Relaxed structures from a DFT study of interstitial Ni inside the layer in free-standing monolayer 1T-PtSe2

They can include metastable forms and reference structures, such as a clean host or a free molecule. Learned potentials proposed many of the starting structures, and made any amorphous part.

A slab (NiPt25Se50, net moment 2 μB), relaxed in HSE06:
76
Lattice="18.4601 0 0 -9.23 15.9869 0 0 0 19" pbc="T T F"
Se 16.433 1.423 7.993
Se 9.45 13.516 7.982
Se 1.804 1.046 8.085
Se 9.207 1.063 8.146
Se 12.934 1.104 8.138
Se 5.522 7.447 8.145
Se 3.709 10.671 8.134
Se 7.422 10.653 8.134
Se 1.863 13.868 8.136
Se 5.606 13.899 8.11
Pt 8.961 15.828 8.15
Se 5.454 1.029 8.165
Se 3.616 4.214 8.166
Se 7.333 4.236 8.162
Se -0.051 4.31 8.229
Se 11.049 4.27 8.17
Se 14.736 4.34 8.205
Se 9.22 7.437 8.168
Se 1.823 7.469 8.186
Se 12.917 7.459 8.213
Se 11.126 10.593 8.203
Se 0.006 10.664 8.197
Se -5.526 13.791 8.226
Se -1.852 13.835 8.186
Se -1.851 7.486 8.252
Se -3.675 10.644 8.251
Pt 11.088 0.016 9.434
Pt 14.821 0.062 9.415
Pt 5.556 9.599 9.431
Pt 3.742 12.822 9.413
Pt 7.462 12.809 9.41
Pt 1.759 3.164 9.496
Pt 5.478 3.165 9.464
Pt 9.197 3.189 9.458
Pt 12.9 3.219 9.475
Pt -1.902 3.311 9.55
Pt -3.705 6.433 9.548
Pt -0.002 6.426 9.539
Pt 3.671 6.377 9.456
Pt 7.357 6.374 9.457
Pt 11.056 6.386 9.491
Pt -5.513 9.564 9.547
Pt -1.82 9.61 9.546
Pt 1.873 9.613 9.472
Pt 9.236 9.566 9.471
Pt -7.315 12.685 9.547
Pt -3.669 12.776 9.538
Pt 0.028 12.807 9.472
Pt -5.614 15.932 9.494
Pt -1.875 15.981 9.456
Ni 0.128 0.076 10.636
Se 3.721 8.527 10.747
Se 1.912 11.764 10.745
Se 5.598 11.757 10.701
Se 0.01 14.95 10.747
Se 3.746 14.959 10.705
Se 3.619 2.091 10.77
Se 7.344 2.122 10.753
Se 11.054 2.131 10.753
Se 14.735 2.151 10.786
Se 1.854 5.308 10.784
Se 5.508 5.303 10.753
Se 9.195 5.312 10.771
Se 12.893 5.332 10.811
Se 7.371 8.513 10.75
Se 11.061 8.504 10.809
Se 0.051 8.563 10.827
Se 9.228 11.688 10.782
Se -1.792 11.754 10.826
Se -3.71 14.942 10.782
Se -1.859 5.412 10.884
Se -3.663 8.546 10.872
Se -5.476 11.674 10.882
Se 7.289 14.867 10.858
Se -0.098 2.429 11.018
Se -7.181 14.69 11.014

A slab (NiPt25Se50, charge -1, net moment 1 μB), relaxed in HSE06:
76
Lattice="18.4601 0 0 -9.23 15.9869 0 0 0 19" pbc="T T F"
Pt -0.002 0.305 7.884
Se 2.223 1.162 8.056
Se 16.235 1.164 8.052
Se 9.231 13.831 8.243
Se 0.001 4.218 8.277
Se 3.72 4.267 8.301
Se 7.401 4.278 8.343
Se 11.059 4.278 8.342
Se 14.74 4.268 8.3
Se -1.853 7.458 8.305
Se 1.854 7.458 8.305
Se 5.55 7.478 8.324
Se 9.23 7.493 8.341
Se 12.911 7.478 8.324
Se -3.69 10.675 8.347
Se 0 10.664 8.342
Se 3.691 10.674 8.346
Se 7.39 10.708 8.338
Se 11.071 10.708 8.339
Se 5.586 1.055 8.358
Se 9.23 1.07 8.377
Se 12.873 1.056 8.356
Se -5.516 13.869 8.372
Se -1.838 13.862 8.388
Se 1.838 13.862 8.387
Se 5.517 13.869 8.369
Pt 1.863 3.167 9.567
Pt 5.549 3.204 9.634
Pt 12.911 3.204 9.632
Pt 16.598 3.167 9.566
Pt 0 6.368 9.584
Pt 3.696 6.393 9.612
Pt 7.388 6.416 9.638
Pt 11.073 6.416 9.638
Pt 14.765 6.393 9.612
Pt -5.542 9.612 9.635
Pt -1.845 9.581 9.63
Pt 1.846 9.581 9.63
Pt 5.543 9.613 9.635
Pt 9.23 9.635 9.641
Pt 3.737 0.001 9.659
Pt 11.061 -0.002 9.694
Pt 14.724 0.001 9.655
Pt 9.23 3.211 9.662
Pt -7.381 12.846 9.657
Pt -3.686 12.79 9.677
Pt 0.001 12.779 9.679
Pt 3.687 12.79 9.675
Pt 7.382 12.847 9.655
Pt -1.83 15.985 9.695
Ni 9.235 15.917 10.326
Se 3.691 2.146 10.918
Se 14.77 2.146 10.915
Se -1.838 5.301 10.885
Se 1.838 5.301 10.885
Se 5.535 5.341 10.926
Se 12.926 5.341 10.925
Se 9.23 5.354 10.95
Se -3.691 8.521 10.929
Se 0.001 8.489 10.911
Se 3.692 8.521 10.929
Se 7.387 8.553 10.936
Se 11.074 8.553 10.936
Se 9.23 11.777 10.938
Se 7.384 2.148 10.969
Se 11.077 2.148 10.968
Se 0 2.253 10.981
Se -5.545 11.728 10.956
Se -1.842 11.694 10.966
Se 1.844 11.694 10.966
Se 5.546 11.729 10.955
Se -3.671 14.909 11.005
Se 0.001 14.897 11.01
Se 3.672 14.91 11.003
Se -7.204 14.868 11.116
Se 7.209 14.872 11.108

A slab (NiPt25Se50, charge -1, net moment 3 μB), relaxed in HSE06:
76
Lattice="18.4601 0 0 -9.23 15.9869 0 0 0 19" pbc="T T F"
Se 16.372 1.35 7.999
Se 9.355 13.503 7.998
Pt 9.013 15.861 8.025
Se 5.492 1.046 8.243
Se 1.894 1.094 8.158
Se 9.215 1.068 8.214
Se 12.917 1.088 8.196
Se 3.652 4.234 8.243
Se 7.349 4.243 8.235
Se 11.047 4.265 8.216
Se 14.734 4.321 8.216
Se 5.533 7.446 8.213
Se 9.217 7.433 8.216
Se 1.844 7.462 8.23
Se 12.91 7.453 8.226
Se 7.401 10.642 8.195
Se 11.109 10.6 8.215
Se 0.01 10.664 8.22
Se 3.713 10.665 8.196
Se -1.846 13.852 8.23
Se 1.862 13.87 8.196
Se 5.597 13.89 8.189
Se -0.019 4.291 8.256
Se -1.848 7.474 8.251
Se -3.682 10.649 8.251
Se -5.524 13.825 8.255
Pt 11.084 0.009 9.504
Pt 14.796 0.045 9.48
Pt 5.501 3.176 9.544
Pt 9.209 3.19 9.526
Pt 12.906 3.213 9.511
Pt -1.892 3.281 9.539
Pt 3.681 6.388 9.528
Pt 7.368 6.38 9.526
Pt 11.063 6.387 9.528
Pt -1.827 9.603 9.548
Pt 1.866 9.607 9.514
Pt 5.55 9.595 9.504
Pt 9.235 9.57 9.51
Pt -7.335 12.708 9.538
Pt 0.023 12.799 9.514
Pt 3.729 12.811 9.482
Pt 7.437 12.791 9.479
Pt -1.858 15.981 9.528
Pt 1.796 3.185 9.558
Pt -3.702 6.423 9.551
Pt 0 6.417 9.555
Pt -5.519 9.57 9.55
Pt -3.673 12.779 9.555
Pt -5.574 15.95 9.558
Ni 0.105 0.062 10.507
Se 3.644 2.104 10.842
Se 7.365 2.12 10.833
Se 11.07 2.131 10.813
Se 14.749 2.154 10.808
Se 5.519 5.319 10.832
Se 9.214 5.32 10.832
Se 12.91 5.334 10.834
Se 3.703 8.537 10.817
Se 7.38 8.521 10.813
Se 11.074 8.513 10.833
Se 0.029 8.557 10.844
Se -1.805 11.734 10.843
Se 1.888 11.748 10.799
Se 5.566 11.745 10.787
Se 9.24 11.696 10.807
Se 0.014 14.925 10.818
Se 3.725 14.935 10.787
Se 1.842 5.344 10.851
Se -1.857 5.397 10.881
Se -3.665 8.542 10.87
Se -5.485 11.681 10.88
Se -3.682 14.91 10.85
Se 7.285 14.863 10.891
Se -0.094 2.399 11.002
Se -7.201 14.707 11

A slab (NiPt25Se50, charge -1, net moment 3 μB), relaxed in HSE06:
76
Lattice="18.4601 0 0 -9.23 15.9869 0 0 0 19" pbc="T T F"
Pt 8.977 15.878 7.872
Se 16.328 1.351 7.99
Se 9.345 13.513 8.058
Se 1.9 1.079 8.191
Se 5.587 13.875 8.246
Se 5.499 1.044 8.307
Se 9.215 1.07 8.287
Se 12.906 1.089 8.257
Se 3.665 4.239 8.298
Se -0.013 4.273 8.313
Se 7.364 4.252 8.306
Se 11.057 4.277 8.302
Se 14.751 4.319 8.304
Se 5.538 7.448 8.292
Se 9.232 7.449 8.313
Se -1.85 7.468 8.342
Se 1.842 7.457 8.305
Se 12.922 7.465 8.339
Se 7.405 10.641 8.279
Se 11.113 10.634 8.335
Se 0.003 10.657 8.307
Se 3.708 10.656 8.274
Se -1.852 13.846 8.317
Se 1.853 13.864 8.271
Se -3.686 10.652 8.356
Se -5.531 13.829 8.352
Pt 14.791 0.034 9.522
Pt 7.426 12.799 9.549
Pt 11.083 0.006 9.575
Pt -1.867 3.236 9.593
Pt 1.804 3.167 9.6
Pt 5.509 3.179 9.604
Pt 9.217 3.194 9.602
Pt 12.916 3.208 9.587
Pt -3.692 6.411 9.65
Pt 0.004 6.397 9.625
Pt 3.684 6.382 9.598
Pt 7.375 6.385 9.606
Pt 11.071 6.393 9.626
Pt -1.828 9.597 9.641
Pt 1.863 9.598 9.594
Pt 5.549 9.594 9.584
Pt 9.237 9.585 9.61
Pt -7.349 12.753 9.648
Pt 0.019 12.795 9.598
Pt 3.723 12.805 9.553
Pt -5.572 15.958 9.632
Pt -1.856 15.983 9.603
Pt -5.521 9.583 9.663
Pt -3.679 12.785 9.651
Ni -9.13 15.964 10.312
Se 3.728 14.934 10.849
Se 3.652 2.113 10.9
Se 7.369 2.124 10.901
Se 11.076 2.127 10.886
Se 14.764 2.13 10.864
Se 1.846 5.314 10.908
Se 5.523 5.315 10.9
Se 9.217 5.319 10.915
Se 12.917 5.321 10.925
Se 0.031 8.537 10.924
Se 3.702 8.529 10.895
Se 7.379 8.525 10.898
Se 11.072 8.52 10.939
Se -1.806 11.733 10.935
Se 1.886 11.742 10.878
Se 5.563 11.748 10.859
Se 9.223 11.721 10.901
Se -3.684 14.927 10.931
Se 0.015 14.925 10.895
Se 7.28 14.875 10.948
Se -0.047 2.276 11.02
Se -1.837 5.348 10.951
Se -3.662 8.536 10.972
Se -5.503 11.707 10.981
Se -7.198 14.779 11.128

A slab (NiPt25Se50, charge -2, net moment 2 μB), relaxed in HSE06:
76
Lattice="18.4601 0 0 -9.23 15.9869 0 0 0 19" pbc="T T F"
Pt 8.763 15.724 7.832
Se 16.272 1.326 8.055
Se 9.285 13.436 8.066
Se 5.588 13.883 8.327
Se 9.215 1.081 8.419
Se 12.885 1.091 8.365
Se 0.016 4.276 8.447
Se 11.052 4.277 8.421
Se 14.752 4.315 8.399
Se 5.544 7.439 8.418
Se 9.23 7.435 8.422
Se -1.845 7.463 8.439
Se 1.853 7.452 8.43
Se 12.919 7.461 8.435
Se 3.708 10.649 8.378
Se 7.389 10.613 8.367
Se 11.112 10.624 8.407
Se -3.689 10.658 8.443
Se 0.005 10.661 8.406
Se -1.85 13.863 8.435
Se 1.847 13.872 8.379
Se 1.792 1.028 8.53
Se 5.515 1.061 8.466
Se 3.679 4.243 8.463
Se 7.365 4.251 8.453
Se -5.517 13.861 8.457
Pt 14.778 0.032 9.61
Pt 7.416 12.782 9.614
Pt 11.083 0.005 9.697
Pt -1.857 3.225 9.683
Pt 9.223 3.197 9.739
Pt 12.92 3.207 9.693
Pt -3.689 6.41 9.746
Pt 0.006 6.402 9.745
Pt 3.692 6.396 9.74
Pt 7.38 6.389 9.738
Pt 11.075 6.394 9.737
Pt -5.523 9.588 9.749
Pt -1.831 9.6 9.733
Pt 1.862 9.604 9.703
Pt 5.546 9.594 9.697
Pt 9.237 9.586 9.697
Pt -7.365 12.769 9.694
Pt 0.019 12.796 9.705
Pt 3.718 12.804 9.65
Pt -1.843 15.985 9.744
Pt 1.818 3.204 9.783
Pt 5.518 3.185 9.768
Pt -3.681 12.79 9.753
Pt -5.541 15.958 9.792
Ni 0.136 0.065 10.196
Se 11.09 2.126 11.009
Se 14.773 2.123 10.952
Se 9.229 5.328 11.046
Se 12.927 5.324 11.03
Se 7.386 8.54 11.01
Se 11.075 8.532 11.032
Se 0.022 8.558 11.032
Se 3.697 8.552 11.021
Se -1.804 11.723 11.035
Se 1.876 11.739 10.989
Se 9.223 11.732 10.96
Se 5.553 11.757 10.959
Se 0.028 14.911 11.024
Se 3.73 14.917 10.959
Se 7.335 14.893 10.967
Se 3.662 2.116 11.062
Se 7.386 2.122 11.053
Se -0.055 2.296 11.147
Se 5.53 5.335 11.051
Se -1.841 5.35 11.055
Se 1.847 5.376 11.072
Se -3.663 8.542 11.064
Se -5.517 11.716 11.062
Se -3.644 14.897 11.08
Se -7.255 14.79 11.168

A slab (NiPt25Se50, charge +2, net moment 2 μB), relaxed in r2SCAN+rVV10:
76
Lattice="18.4222 0 0 -9.2111 15.9541 0 0 0 19" pbc="T T F"
Se 2.166 1.112 7.945
Se 16.257 1.112 7.946
Se 9.211 13.72 8.028
Pt 0.001 0.134 8.069
Se 0.001 4.204 8.149
Se 5.549 1.048 8.226
Se 9.212 1.045 8.245
Se 12.874 1.047 8.226
Se 3.687 4.24 8.179
Se 14.735 4.24 8.179
Se 7.373 4.256 8.202
Se 11.05 4.256 8.202
Se -1.836 7.444 8.2
Se 1.837 7.444 8.201
Se 5.521 7.464 8.204
Se 9.211 7.479 8.202
Se 12.902 7.464 8.203
Se 0.001 10.636 8.25
Se -3.674 10.655 8.239
Se 3.675 10.655 8.24
Se 7.376 10.695 8.215
Se 11.047 10.694 8.214
Se -5.515 13.841 8.235
Se 5.516 13.841 8.236
Se -1.839 13.815 8.274
Se 1.84 13.815 8.274
Pt 1.847 3.125 9.476
Pt 16.576 3.125 9.476
Pt 5.529 3.192 9.525
Pt 9.211 3.196 9.539
Pt 12.894 3.192 9.525
Pt 0.001 6.337 9.5
Pt 3.684 6.37 9.516
Pt 7.371 6.394 9.52
Pt 11.052 6.394 9.52
Pt 14.739 6.37 9.515
Pt -5.533 9.589 9.538
Pt 5.534 9.589 9.539
Pt 9.211 9.606 9.534
Pt 3.696 0.005 9.57
Pt 14.728 0.004 9.571
Pt -1.843 9.557 9.555
Pt 1.843 9.557 9.556
Pt -7.384 12.824 9.558
Pt -3.69 12.765 9.592
Pt 0 12.751 9.596
Pt 3.691 12.765 9.592
Pt 7.385 12.824 9.56
Pt -1.839 15.949 9.585
Pt 1.84 15.949 9.585
Ni 9.211 15.887 10.587
Se -1.843 5.25 10.805
Se 1.844 5.249 10.805
Se 5.532 5.318 10.842
Se 9.211 5.333 10.846
Se 12.891 5.319 10.841
Se 7.38 8.519 10.85
Se 11.043 8.519 10.849
Se 3.683 2.139 10.869
Se 7.367 2.148 10.875
Se 11.056 2.148 10.875
Se 14.74 2.139 10.868
Se -3.699 8.488 10.855
Se 0 8.451 10.857
Se 3.7 8.488 10.856
Se -5.561 11.705 10.877
Se -1.851 11.675 10.907
Se 1.852 11.675 10.907
Se 5.562 11.705 10.878
Se 9.212 11.735 10.883
Se -3.684 14.894 10.924
Se 0 14.886 10.923
Se 3.684 14.894 10.924
Se 0 2.222 10.956
Se -7.177 14.822 11.053
Se 7.178 14.822 11.055

A slab (NiPt25Se50, charge +2, net moment 2 μB), relaxed in rev-vdW-DF2:
76
Lattice="18.5935 0 0 -9.2967 16.1024 0 0 0 19" pbc="T T F"
Se 2.2 1.118 7.946
Se 16.393 1.118 7.948
Se 9.296 13.859 8.02
Pt 0 0.158 8.075
Se 0 4.245 8.149
Se 5.601 1.052 8.243
Se 12.993 1.052 8.243
Se 3.724 4.278 8.186
Se 7.442 4.293 8.21
Se 11.151 4.293 8.21
Se 14.87 4.279 8.185
Se -1.854 7.512 8.207
Se 1.854 7.512 8.207
Se 5.571 7.533 8.211
Se 9.297 7.546 8.204
Se 13.022 7.533 8.21
Se -3.708 10.756 8.248
Se 3.709 10.756 8.249
Se 7.442 10.794 8.215
Se 11.151 10.794 8.215
Se -5.563 13.974 8.243
Se 5.563 13.974 8.244
Se 9.297 1.05 8.265
Se 0 10.734 8.261
Se -1.857 13.944 8.291
Se 1.858 13.944 8.291
Pt 1.863 3.151 9.476
Pt 5.58 3.219 9.535
Pt 13.014 3.22 9.535
Pt 16.731 3.151 9.476
Pt 0 6.395 9.506
Pt 3.718 6.428 9.523
Pt 14.875 6.428 9.523
Pt 7.439 6.453 9.527
Pt 11.154 6.453 9.526
Pt -5.586 9.681 9.545
Pt 5.586 9.681 9.546
Pt 9.297 9.697 9.534
Pt 3.725 0.002 9.587
Pt 14.868 0.002 9.587
Pt 9.297 3.223 9.553
Pt -1.861 9.644 9.565
Pt 1.861 9.644 9.565
Pt -7.457 12.95 9.554
Pt -3.726 12.884 9.605
Pt 0 12.868 9.611
Pt 3.726 12.884 9.605
Pt 7.458 12.95 9.555
Pt -1.858 16.095 9.607
Pt 1.858 16.095 9.607
Ni 9.296 16.065 10.6
Se -1.858 5.297 10.813
Se 1.858 5.297 10.814
Se 3.713 2.16 10.879
Se 7.434 2.168 10.892
Se 11.16 2.168 10.892
Se 14.881 2.16 10.879
Se 5.583 5.368 10.851
Se 9.297 5.384 10.855
Se 13.01 5.368 10.85
Se 0 8.529 10.868
Se -3.736 8.566 10.864
Se 3.736 8.566 10.865
Se 7.45 8.6 10.854
Se 11.143 8.6 10.854
Se -5.62 11.82 10.887
Se -1.87 11.781 10.921
Se 1.87 11.781 10.921
Se 5.62 11.82 10.888
Se 9.297 11.849 10.878
Se -3.724 15.026 10.949
Se 0 15.021 10.944
Se 3.723 15.025 10.949
Se 0 2.243 10.961
Se -7.287 14.969 11.052
Se 7.286 14.969 11.054

A slab (NiPt25Se50, charge +1, net moment 3 μB), relaxed in r2SCAN+rVV10:
76
Lattice="18.4222 0 0 -9.2111 15.9541 0 0 0 19" pbc="T T F"
Se 16.384 1.396 7.972
Se 9.401 13.486 7.967
Se 1.852 1.071 8.052
Se 5.585 13.861 8.129
Pt 8.992 15.825 8.1
Se 5.46 1.029 8.189
Se 9.196 1.057 8.182
Se 12.91 1.093 8.171
Se 3.62 4.215 8.189
Se 7.334 4.235 8.187
Se -0.042 4.286 8.239
Se 11.045 4.265 8.207
Se 5.513 7.436 8.182
Se 9.217 7.432 8.206
Se 1.82 7.45 8.224
Se 0.003 10.638 8.241
Se 3.695 10.644 8.175
Se 7.401 10.634 8.17
Se -5.521 13.776 8.238
Se -1.849 13.805 8.223
Se 1.855 13.832 8.175
Se 14.729 4.324 8.253
Se -1.843 7.464 8.297
Se 12.911 7.454 8.274
Se -3.669 10.626 8.296
Se 11.109 10.593 8.252
Pt 11.067 0.013 9.492
Pt 14.795 0.048 9.458
Pt 1.774 3.144 9.525
Pt 5.482 3.165 9.506
Pt 9.19 3.185 9.51
Pt 12.886 3.206 9.531
Pt 3.671 6.363 9.513
Pt 7.353 6.367 9.51
Pt 1.867 9.586 9.536
Pt 5.544 9.578 9.492
Pt 9.219 9.557 9.53
Pt 0.024 12.778 9.536
Pt 3.73 12.79 9.471
Pt 7.439 12.789 9.457
Pt -5.602 15.919 9.524
Pt -1.865 15.951 9.512
Pt -1.872 3.253 9.587
Pt -3.684 6.406 9.622
Pt 0.005 6.395 9.593
Pt 11.045 6.377 9.556
Pt -5.505 9.56 9.622
Pt -1.818 9.587 9.612
Pt -7.331 12.706 9.586
Pt -3.671 12.761 9.592
Ni 0.044 0.026 10.562
Se 3.628 2.094 10.833
Se 7.339 2.126 10.825
Se 11.041 2.128 10.83
Se 5.511 5.293 10.825
Se 9.184 5.303 10.846
Se 3.717 8.505 10.83
Se 7.363 8.498 10.83
Se 1.905 11.736 10.832
Se 5.586 11.733 10.781
Se 0.013 14.921 10.83
Se 3.742 14.926 10.782
Se 14.721 2.127 10.861
Se 1.857 5.283 10.858
Se 12.873 5.309 10.899
Se 0.049 8.528 10.908
Se 11.034 8.494 10.899
Se -1.802 11.734 10.908
Se 9.203 11.685 10.86
Se 7.277 14.837 10.936
Se -3.709 14.922 10.856
Se -0.049 2.311 11.033
Se -1.831 5.353 10.96
Se -3.658 8.524 10.963
Se -5.491 11.692 10.959
Se -7.236 14.756 11.031

A slab (NiPt25Se50, charge +1, net moment 3 μB), relaxed in rev-vdW-DF2:
76
Lattice="18.5935 0 0 -9.2967 16.1024 0 0 0 19" pbc="T T F"
Se 1.872 1.083 8.048
Se 16.534 1.405 7.971
Se 9.484 13.611 7.966
Se 5.632 13.987 8.138
Pt 9.073 15.97 8.109
Se 5.513 1.038 8.192
Se 9.28 1.064 8.193
Se 13.028 1.102 8.179
Se -0.046 4.322 8.245
Se 3.655 4.256 8.193
Se 7.403 4.274 8.195
Se 11.147 4.303 8.216
Se 1.835 7.518 8.235
Se 5.561 7.505 8.194
Se 9.3 7.501 8.216
Se 3.727 10.742 8.187
Se 7.468 10.731 8.178
Se -5.577 13.902 8.244
Se -1.869 13.933 8.234
Se 1.87 13.959 8.187
Se 14.864 4.361 8.261
Se -1.862 7.531 8.308
Se 13.03 7.522 8.286
Se -3.706 10.724 8.308
Se 0.001 10.736 8.254
Se 11.209 10.691 8.26
Pt 11.169 0.011 9.504
Pt 14.934 0.046 9.465
Pt 1.788 3.168 9.526
Pt 5.531 3.194 9.511
Pt 9.274 3.213 9.52
Pt 13.006 3.234 9.541
Pt 3.701 6.42 9.524
Pt 7.419 6.425 9.52
Pt 9.303 9.646 9.54
Pt 1.882 9.674 9.55
Pt 5.594 9.667 9.504
Pt 0.022 12.896 9.549
Pt 3.763 12.908 9.485
Pt 7.507 12.91 9.464
Pt -5.66 16.067 9.524
Pt -1.886 16.098 9.523
Pt -1.889 3.277 9.597
Pt 11.147 6.435 9.567
Pt -3.72 6.463 9.635
Pt 0.002 6.451 9.604
Pt -5.559 9.649 9.635
Pt -1.838 9.674 9.624
Pt -7.404 12.827 9.596
Pt -3.71 12.879 9.603
Ni 0.032 0.018 10.587
Se 3.658 2.112 10.836
Se 7.403 2.145 10.835
Se 11.142 2.147 10.842
Se 5.559 5.339 10.835
Se 3.75 8.582 10.843
Se 7.43 8.576 10.842
Se 1.919 11.843 10.847
Se 5.637 11.843 10.796
Se 0.01 15.059 10.843
Se 3.777 15.062 10.796
Se 14.858 2.143 10.871
Se 1.869 5.325 10.868
Se 9.268 5.351 10.857
Se 12.991 5.357 10.911
Se 0.047 8.604 10.921
Se 11.134 8.572 10.911
Se -1.823 11.842 10.921
Se 9.285 11.795 10.869
Se 7.346 14.975 10.943
Se -3.752 15.059 10.867
Se -0.048 2.306 11.034
Se -1.848 5.398 10.974
Se -3.695 8.602 10.975
Se -5.547 11.803 10.973
Se -7.324 14.908 11.032

A slab (NiPt25Se50, net moment 2 μB), relaxed in rev-vdW-DF2:
76
Lattice="18.5935 0 0 -9.2967 16.1024 0 0 0 19" pbc="T T F"
Se 16.552 1.425 7.978
Se 9.51 13.621 7.976
Se 1.847 1.066 8.074
Se 5.655 14 8.129
Se 5.505 1.037 8.192
Se 9.274 1.064 8.185
Se 13.022 1.109 8.157
Se 3.651 4.249 8.193
Se -0.048 4.337 8.227
Se 7.386 4.264 8.198
Se 11.123 4.295 8.196
Se 14.829 4.373 8.205
Se 1.844 7.522 8.212
Se 5.559 7.499 8.185
Se 9.281 7.484 8.195
Se 13.008 7.51 8.232
Se 0.013 10.742 8.219
Se 3.741 10.749 8.166
Se 7.471 10.722 8.156
Se 11.202 10.655 8.204
Se -5.564 13.892 8.226
Se -1.86 13.938 8.212
Se 1.883 13.968 8.166
Pt 9.047 15.957 8.193
Se -1.863 7.538 8.262
Se -3.7 10.72 8.262
Pt 14.949 0.062 9.446
Pt 7.529 12.915 9.445
Pt 11.175 0.013 9.489
Pt 1.768 3.168 9.52
Pt 5.516 3.184 9.518
Pt 9.262 3.207 9.516
Pt 12.993 3.24 9.513
Pt 3.695 6.419 9.515
Pt 7.409 6.417 9.515
Pt 11.135 6.428 9.537
Pt 9.302 9.632 9.513
Pt 1.89 9.681 9.521
Pt 5.599 9.671 9.488
Pt 0.032 12.898 9.521
Pt 3.778 12.916 9.462
Pt -5.67 16.049 9.519
Pt -1.89 16.093 9.515
Pt -1.917 3.328 9.564
Pt -3.731 6.476 9.583
Pt -0.001 6.466 9.574
Pt -5.554 9.632 9.582
Pt -1.832 9.677 9.583
Pt -7.373 12.778 9.563
Pt -3.697 12.868 9.573
Ni 0.156 0.09 10.669
Se 3.631 2.096 10.831
Se 7.394 2.134 10.836
Se 11.141 2.145 10.828
Se 14.851 2.167 10.837
Se 5.545 5.336 10.835
Se 9.264 5.348 10.847
Se 3.747 8.59 10.827
Se 7.429 8.576 10.828
Se 1.93 11.849 10.818
Se 9.303 11.777 10.836
Se 5.65 11.852 10.775
Se 0.016 15.052 10.827
Se 3.793 15.068 10.776
Se 1.854 5.335 10.852
Se -1.868 5.437 10.935
Se 12.991 5.367 10.873
Se -3.689 8.605 10.929
Se 0.048 8.617 10.888
Se 11.144 8.567 10.873
Se -5.522 11.766 10.935
Se -1.81 11.835 10.888
Se -3.749 15.04 10.852
Se 7.428 15.023 10.869
Se -0.118 2.361 11.024
Se -7.312 14.819 11.023

A slab (NiPt25Se50, charge -1, net moment 3 μB), relaxed in r2SCAN+rVV10:
76
Lattice="18.4222 0 0 -9.2111 15.9541 0 0 0 19" pbc="T T F"
Se 16.344 1.348 7.991
Se 9.34 13.482 7.99
Se 1.892 1.092 8.14
Pt 8.997 15.831 8.076
Se 5.483 1.042 8.248
Se 9.193 1.063 8.224
Se 12.885 1.086 8.199
Se 3.643 4.226 8.249
Se 7.33 4.232 8.244
Se -0.022 4.284 8.249
Se 11.018 4.255 8.223
Se 14.692 4.319 8.214
Se 1.84 7.447 8.236
Se 5.517 7.43 8.224
Se 9.194 7.415 8.223
Se 12.881 7.437 8.233
Se 0.012 10.643 8.226
Se 3.706 10.644 8.202
Se 7.383 10.616 8.198
Se 11.087 10.565 8.213
Se -5.512 13.793 8.248
Se -1.841 13.824 8.236
Se 1.86 13.842 8.202
Se 5.593 13.866 8.187
Se -1.846 7.459 8.255
Se -3.674 10.625 8.254
Pt 11.063 0.008 9.534
Pt 14.777 0.049 9.498
Pt 12.875 3.207 9.536
Pt 9.214 9.548 9.535
Pt 1.863 9.589 9.542
Pt 5.538 9.577 9.533
Pt 11.101 12.677 9.55
Pt 0.025 12.773 9.542
Pt 3.725 12.787 9.506
Pt 7.431 12.774 9.497
Pt 1.786 3.168 9.572
Pt 5.485 3.167 9.572
Pt 9.186 3.182 9.557
Pt 16.528 3.275 9.55
Pt -3.696 6.41 9.578
Pt -0.001 6.402 9.578
Pt 3.67 6.373 9.559
Pt 7.349 6.365 9.557
Pt 11.037 6.372 9.556
Pt -5.508 9.548 9.577
Pt -1.823 9.584 9.575
Pt -3.667 12.752 9.578
Pt -5.573 15.916 9.571
Pt -1.857 15.946 9.559
Ni 0.121 0.07 10.545
Se 14.72 2.151 10.849
Se 1.888 11.726 10.849
Se 5.561 11.729 10.832
Se 9.223 11.674 10.848
Se 3.726 14.906 10.832
Se 3.625 2.092 10.883
Se 7.345 2.113 10.885
Se 11.046 2.126 10.865
Se 1.831 5.326 10.897
Se 5.503 5.304 10.885
Se 9.192 5.307 10.884
Se 12.882 5.322 10.883
Se -1.853 5.384 10.926
Se -3.658 8.525 10.92
Se 0.029 8.537 10.891
Se 3.695 8.521 10.869
Se 7.364 8.504 10.864
Se 11.05 8.495 10.882
Se -5.475 11.658 10.926
Se -1.803 11.711 10.891
Se -3.682 14.877 10.897
Se 0.016 14.893 10.87
Se 7.322 14.863 10.906
Se -0.108 2.346 11.01
Se -7.232 14.689 11.008
